Relaxed structures: Fm-3m Ag(110) on R3c BaB2O4(11-20)

15 cells of Ag(110) on 2 of BaB2O4(11-20), with [2-2-1] along [0001]; the film is strained by +1.6% and +0.3% in the plane and −0.4% along its normal. The learned potential PET-MAD placed the film on the substrate, for up to three pairs of terminations. DFT then relaxed up to 6 Å on each side of the interface, with the rest of the substrate held and the rest of the film rigid, and the same atoms of each slab alone.

The interface (Ag120B72Ba36O144), relaxed in r2SCAN+rVV10:
372
Lattice="6.1898 10.797 0 -10.4925 10.797 0 0 0 43.2" pbc="T T F"
O -2.763 8.431 6.816
O -4.915 19.228 6.816
Ba -0.636 7.103 7.249
O -8.96 10.647 7.205
O -0.618 10.647 7.205
Ba -2.788 17.9 7.249
Ba -1.835 3.115 7.549
O -2.817 5.43 7.518
Ba -3.987 13.912 7.549
O -4.969 16.227 7.518
Ba -6.486 10.385 7.858
Ba 1.855 10.385 7.858
O -6.41 13.039 7.882
O 1.931 13.039 7.882
B -2.946 8.79 8.039
B -5.097 19.587 8.039
O -4.934 6.454 8.127
O 3.407 6.454 8.127
O -8.438 14.35 8.065
O -0.097 14.35 8.065
B -9.361 11.145 8.336
B -1.02 11.145 8.336
O 0.046 4.83 8.364
B -3.698 5.866 8.403
O -2.105 15.627 8.364
B -5.85 16.663 8.403
O 0.004 1.175 8.569
O -4.024 9.533 8.564
O 4.317 9.533 8.564
O -2.148 11.972 8.569
B -7.313 13.713 8.582
B 1.028 13.714 8.582
B 1.162 4.283 8.841
O -6.798 7.83 8.773
O 1.543 7.83 8.773
B -0.99 15.08 8.841
B -5.698 7.137 9.065
B 2.643 7.137 9.065
O -2.012 8.364 9.056
O -4.163 19.161 9.056
O -8.561 10.883 9.505
O -0.22 10.883 9.505
B -0.314 1.725 9.824
O -3.386 5.728 9.788
B -2.465 12.522 9.824
O -5.538 16.525 9.788
B -4.205 9.82 9.925
B 4.137 9.82 9.925
O -1.377 2.502 9.991
O -3.528 13.299 9.991
O -7.165 13.799 9.986
O 1.176 13.799 9.986
O 1.417 4.383 10.234
O -0.735 15.18 10.234
O -5.335 10.383 10.329
O 3.006 10.383 10.329
O -5.234 7.092 10.415
O 3.107 7.092 10.415
B -2.088 8.663 10.409
B -4.239 19.46 10.409
B -4.087 6.38 10.822
O -3.167 9.483 10.801
O 5.174 9.483 10.801
B -8.776 11.442 10.76
B -0.435 11.442 10.76
B -6.239 17.177 10.822
O 0.563 1.45 10.87
O -1.588 12.247 10.87
B -8.042 14.468 10.86
B 0.299 14.468 10.86
Ba -1.052 5.355 11.207
Ba -3.204 16.152 11.207
O -1.251 8.177 11.308
O -3.402 18.974 11.308
Ba -7.062 8.723 11.705
Ba 1.279 8.723 11.705
O -7.999 11.244 11.803
O 0.342 11.244 11.803
Ba -5.52 12.621 11.76
Ba 2.821 12.621 11.76
O -3.634 6.327 12.064
O -5.785 17.124 12.064
O -7.867 14.381 12.171
O 0.474 14.381 12.171
O -1.545 3.584 13.033
O -3.696 14.381 13.033
O 0.537 6.327 13.14
O -1.615 17.124 13.14
Ba 0.788 1.935 13.452
Ba -2.918 8.841 13.502
Ba -1.364 12.732 13.452
Ba -5.069 19.638 13.502
O -3.979 11.307 13.627
O 4.362 11.307 13.627
Ba 3.068 5.41 13.986
O -5.405 8.188 13.955
O 2.936 8.188 13.955
Ba 0.917 16.207 13.986
B -1.726 3.793 14.323
B -3.877 14.59 14.323
B 0.094 6.498 14.371
O -7.361 9.452 14.38
O 0.98 9.452 14.38
O -5.965 12.332 14.436
O 2.376 12.332 14.436
B -2.057 17.295 14.371
B -4.736 11.658 14.648
B 3.605 11.658 14.648
O -1.105 7.154 14.693
O -3.256 17.951 14.693
B -6.216 8.758 14.826
B 2.125 8.758 14.826
O -9.466 10.516 14.813
O -1.125 10.516 14.813
O -2.831 4.464 14.857
O -4.982 15.261 14.857
B -8.339 9.975 15.233
B 0.003 9.975 15.233
O -7.879 13.543 15.249
O 0.463 13.543 15.249
O -0.794 3.296 15.259
O -2.945 14.093 15.259
O 0.848 6.035 15.479
B -6.787 12.833 15.459
B 1.555 12.833 15.459
O -1.303 16.832 15.479
B -1.54 7.435 16.012
O -4.398 11.433 15.992
O 3.943 11.433 15.992
B -3.692 18.232 16.012
B -3.092 4.576 16.238
O -2.632 8.144 16.222
O -6.04 8.695 16.212
O 2.301 8.695 16.212
B -5.244 15.373 16.238
O -4.784 18.941 16.222
B -0.97 3.36 16.645
O -8.077 9.862 16.614
O 0.264 9.862 16.614
B -3.121 14.156 16.645
O -4.22 5.117 16.658
O -6.371 15.914 16.658
B 0.51 6.259 16.823
O -6.351 12.553 16.778
O 1.99 12.553 16.778
B -1.641 17.056 16.823
O -0.719 6.933 17.035
O -2.871 17.73 17.035
O -2.115 4.053 17.091
B -6.972 9.191 17.148
B 1.369 9.191 17.148
B -5.152 11.896 17.1
B 3.189 11.896 17.1
O -4.266 14.85 17.091
O -0.159 2.789 17.516
Ba -2.178 10.808 17.485
Ba 6.163 10.808 17.485
O -2.31 13.586 17.516
O 1.267 5.908 17.844
O -0.884 16.705 17.844
Ba -4.459 7.334 18.019
Ba 3.882 7.334 18.019
Ba -8.164 14.24 17.969
Ba 0.177 14.24 17.969
O -4.71 11.726 18.331
O 3.632 11.726 18.331
O -6.791 8.982 18.438
O 1.55 8.982 18.438
O -2.621 8.982 19.3
O -4.772 19.779 19.3
O -8.88 11.726 19.407
O -0.539 11.726 19.407
Ba -1.879 3.324 19.723
Ba -0.348 7.265 19.692
Ba -2.407 18.167 19.706
O -3.02 5.791 19.841
Ba -3.925 14.236 19.776
O -4.865 16.721 19.787
Ba -6.309 10.843 20.236
O 1.838 13.479 20.167
O -6.509 13.754 20.176
Ba 2.004 10.734 20.267
O 1.87 3.985 20.601
O 3.526 6.663 20.602
O -4.867 7.045 20.648
B -2.804 9.127 20.605
B -0.991 11.831 20.648
B -9.31 11.921 20.646
B -4.907 19.971 20.602
O 0.055 14.956 20.663
B -3.789 6.148 20.846
B -5.652 16.986 20.809
O -0.103 1.593 20.98
O -2.052 12.676 21.026
B -7.361 14.307 21.022
O -0.245 5.01 21.055
B 1.045 14.041 21.056
O -2.055 15.982 21.133
O 4.406 9.645 21.185
O -3.752 9.979 21.18
O 1.613 7.86 21.404
O -6.701 8.356 21.445
B 0.918 4.532 21.467
O -2.023 8.386 21.506
B -0.945 15.389 21.535
O -3.877 19.638 21.498
B 2.715 7.163 21.624
B -5.708 7.51 21.658
O -0.377 11.128 21.71
O -8.467 11.675 21.761
O -5.263 16.854 22.142
O -3.632 5.7 22.165
B -0.528 1.844 22.315
B -2.505 12.835 22.368
O 1.089 13.72 22.412
O -7.099 14.46 22.376
O -1.673 2.493 22.528
B 4.212 9.671 22.583
B -4.009 9.987 22.573
O -3.566 13.608 22.601
O 1.205 4.514 22.838
O 3.139 6.882 22.939
B -2.131 8.446 22.914
O -0.728 15.16 22.912
B -4.07 19.473 22.895
O -5.428 7.059 22.962
O 3.057 10.162 23.025
O -5.09 10.637 22.999
B -0.646 11.395 23.085
B -8.89 11.75 23.115
O 0.313 1.414 23.335
B -4.35 6.221 23.286
O -1.766 12.184 23.348
B -8.107 14.746 23.339
B -6.137 17.051 23.252
O 5.209 9.155 23.395
O -3.163 9.251 23.399
B 0.289 14.341 23.404
Ba -1.444 5.094 23.58
O -1.282 7.731 23.643
Ba -3.162 16.192 23.631
O -3.14 18.871 23.623
Ba 1.189 8.512 23.961
Ba -6.95 9.035 24.047
O 0.183 10.92 24.01
O -8.03 11.392 24.067
Ba -5.696 12.922 24.091
Ba 2.575 12.366 24.174
O -5.754 16.651 24.439
O -3.949 5.915 24.494
O -7.88 14.401 24.566
O 0.572 14.11 24.665
Ag 3.493 6.359 26.376
Ag 0.971 15.752 26.406
Ag -4.579 7.759 26.477
Ag 3.977 9.281 26.521
Ag -0.277 10.051 26.543
Ag -8.352 11.387 26.46
Ag -0.781 7.102 26.579
Ag -4.137 10.65 26.553
Ag 0.186 12.856 26.583
Ag -2.752 19.226 26.592
Ag -1.196 4.141 26.702
Ag 4.572 12.119 26.685
Ag -3.558 13.562 26.654
Ag -7.77 14.311 26.706
Ag -3.138 16.406 26.771
Ag 1.631 8.172 27.707
Ag -6.489 9.566 27.737
Ag 2.122 11.045 27.786
Ag -5.948 12.434 27.827
Ag -0.769 17.54 27.777
Ag 1.051 5.378 27.863
Ag -2.975 5.947 27.935
Ag -2.444 8.878 27.943
Ag 2.642 13.875 27.859
Ag -5.42 15.3 27.936
Ag 0.551 2.389 28.019
Ag -1.946 11.75 27.998
Ag -1.33 14.697 27.966
Ag -4.923 18.212 27.981
Ag -4.3 21.085 27.972
Ag 3.304 6.351 29.287
Ag -4.743 7.798 29.323
Ag -0.118 9.923 29.339
Ag -8.179 11.356 29.308
Ag 0.933 15.714 29.296
Ag -1.226 4.189 29.447
Ag -0.69 7.078 29.383
Ag 3.84 9.246 29.355
Ag -4.228 10.667 29.378
Ag 4.397 12.104 29.434
Ag 0.394 12.809 29.351
Ag -3.663 13.552 29.433
Ag -7.683 14.265 29.4
Ag -2.541 19.279 29.373
Ag -3.118 16.436 29.475
Ag 1.597 8.137 30.748
Ag 0.529 2.366 30.818
Ag 1.063 5.274 30.778
Ag -3 6 30.789
Ag -2.45 8.87 30.789
Ag -6.479 9.576 30.757
Ag 2.115 11.02 30.77
Ag -1.897 11.728 30.805
Ag -5.953 12.457 30.779
Ag 2.647 13.916 30.776
Ag -1.343 14.616 30.798
Ag -5.426 15.36 30.799
Ag -0.8 17.496 30.757
Ag -4.892 18.241 30.8
Ag -4.314 21.092 30.795
Ag -1.236 4.186 32.217
Ag 3.339 6.345 32.217
Ag -0.697 7.065 32.217
Ag -4.733 7.784 32.217
Ag 3.877 9.224 32.217
Ag -0.159 9.944 32.217
Ag -4.195 10.664 32.217
Ag -8.231 11.383 32.217
Ag 4.416 12.103 32.217
Ag 0.38 12.823 32.217
Ag -3.656 13.543 32.217
Ag -7.692 14.263 32.217
Ag 0.918 15.702 32.217
Ag -3.118 16.422 32.217
Ag -2.579 19.301 32.217
Ag 0.513 2.39 33.629
Ag 1.052 5.269 33.629
Ag -2.984 5.989 33.629
Ag 1.59 8.148 33.629
Ag -2.446 8.868 33.629
Ag -6.482 9.588 33.629
Ag 2.129 11.028 33.629
Ag -1.907 11.747 33.629
Ag -5.943 12.467 33.629
Ag 2.667 13.907 33.629
Ag -1.369 14.627 33.629
Ag -5.405 15.346 33.629
Ag -0.83 17.506 33.629
Ag -4.866 18.226 33.629
Ag -4.328 21.105 33.629
Ag -1.238 4.186 35.127
Ag 3.337 6.345 35.127
Ag -0.699 7.065 35.127
Ag -4.735 7.785 35.127
Ag 3.875 9.224 35.127
Ag -0.161 9.944 35.127
Ag -4.197 10.664 35.127
Ag -8.233 11.384 35.127
Ag 4.414 12.104 35.127
Ag 0.378 12.823 35.127
Ag -3.658 13.543 35.127
Ag -7.694 14.263 35.127
Ag 0.916 15.703 35.127
Ag -3.12 16.422 35.127
Ag -2.581 19.302 35.127
Ag 0.509 2.385 36.427
Ag 1.047 5.264 36.427
Ag -2.989 5.984 36.427
Ag 1.586 8.143 36.427
Ag -2.45 8.863 36.427
Ag -6.486 9.583 36.427
Ag 2.124 11.023 36.427
Ag -1.912 11.742 36.427
Ag -5.947 12.462 36.427
Ag 2.663 13.902 36.427
Ag -1.373 14.622 36.427
Ag -5.409 15.341 36.427
Ag -0.835 17.501 36.427
Ag -4.871 18.221 36.427
Ag -4.332 21.1 36.427

The strained slab of Fm-3m Ag(110) alone (Ag120), relaxed in r2SCAN+rVV10:
120
Lattice="6.1898 10.797 0 -10.4925 10.797 0 0 0 23.04" pbc="T T F"
Ag -1.251 4.182 6.588
Ag 3.325 6.341 6.589
Ag -0.712 7.06 6.588
Ag -4.748 7.781 6.589
Ag 3.865 9.217 6.589
Ag -0.178 9.939 6.59
Ag -4.205 10.659 6.589
Ag -8.25 11.38 6.589
Ag 4.404 12.097 6.59
Ag 0.365 12.82 6.589
Ag -3.67 13.536 6.588
Ag -7.708 14.258 6.591
Ag 0.902 15.699 6.589
Ag -3.133 16.418 6.59
Ag -2.596 19.3 6.591
Ag 0.499 2.385 7.89
Ag 1.038 5.261 7.889
Ag -2.999 5.981 7.888
Ag 1.577 8.141 7.888
Ag -2.459 8.858 7.891
Ag -6.495 9.582 7.887
Ag 2.115 11.019 7.887
Ag -1.918 11.742 7.891
Ag -5.957 12.458 7.887
Ag 2.655 13.899 7.888
Ag -1.384 14.619 7.888
Ag -5.418 15.337 7.889
Ag -0.845 17.499 7.887
Ag -4.878 18.216 7.89
Ag -4.343 21.097 7.892
Ag -1.249 4.182 9.392
Ag 3.327 6.341 9.393
Ag -0.709 7.061 9.393
Ag -4.746 7.779 9.392
Ag 3.864 9.219 9.393
Ag -0.17 9.942 9.393
Ag -4.208 10.659 9.393
Ag -8.243 11.38 9.392
Ag 4.402 12.099 9.393
Ag 0.369 12.82 9.393
Ag -3.67 13.538 9.392
Ag -7.704 14.259 9.392
Ag 0.905 15.698 9.392
Ag -3.13 16.417 9.393
Ag -2.592 19.298 9.393
Ag 0.5 2.38 10.797
Ag 1.039 5.257 10.797
Ag -2.996 5.979 10.797
Ag 1.577 8.138 10.797
Ag -2.458 8.858 10.797
Ag -6.494 9.578 10.797
Ag 2.116 11.018 10.797
Ag -1.92 11.737 10.796
Ag -5.956 12.458 10.797
Ag 2.656 13.898 10.797
Ag -1.383 14.615 10.797
Ag -5.417 15.336 10.797
Ag -0.845 17.494 10.797
Ag -4.878 18.215 10.797
Ag -4.341 21.095 10.797
Ag -1.248 4.177 12.242
Ag 3.326 6.337 12.242
Ag -0.71 7.056 12.242
Ag -4.745 7.776 12.242
Ag 3.865 9.216 12.242
Ag -0.171 9.936 12.242
Ag -4.207 10.655 12.242
Ag -8.243 11.375 12.242
Ag 4.403 12.095 12.242
Ag 0.367 12.815 12.242
Ag -3.669 13.535 12.242
Ag -7.705 14.254 12.242
Ag 0.906 15.694 12.242
Ag -3.13 16.414 12.242
Ag -2.592 19.293 12.242
Ag 0.501 2.382 13.654
Ag 1.039 5.261 13.654
Ag -2.997 5.981 13.654
Ag 1.578 8.14 13.654
Ag -2.458 8.86 13.654
Ag -6.494 9.58 13.654
Ag 2.116 11.019 13.654
Ag -1.92 11.739 13.654
Ag -5.956 12.459 13.654
Ag 2.655 13.899 13.654
Ag -1.381 14.618 13.654
Ag -5.417 15.338 13.654
Ag -0.843 17.497 13.654
Ag -4.879 18.217 13.654
Ag -4.34 21.096 13.654
Ag -1.25 4.178 15.152
Ag 3.324 6.337 15.152
Ag -0.712 7.057 15.152
Ag -4.747 7.777 15.152
Ag 3.863 9.216 15.152
Ag -0.173 9.936 15.152
Ag -4.209 10.656 15.152
Ag -8.245 11.376 15.152
Ag 4.401 12.095 15.152
Ag 0.365 12.815 15.152
Ag -3.671 13.535 15.152
Ag -7.707 14.255 15.152
Ag 0.904 15.694 15.152
Ag -3.132 16.414 15.152
Ag -2.594 19.293 15.152
Ag 0.497 2.377 16.452
Ag 1.035 5.256 16.452
Ag -3.001 5.976 16.452
Ag 1.574 8.135 16.452
Ag -2.462 8.855 16.452
Ag -6.498 9.575 16.452
Ag 2.112 11.014 16.452
Ag -1.924 11.734 16.452
Ag -5.96 12.454 16.452
Ag 2.651 13.893 16.452
Ag -1.385 14.613 16.452
Ag -5.421 15.333 16.452
Ag -0.847 17.492 16.452
Ag -4.883 18.212 16.452
Ag -4.345 21.091 16.452
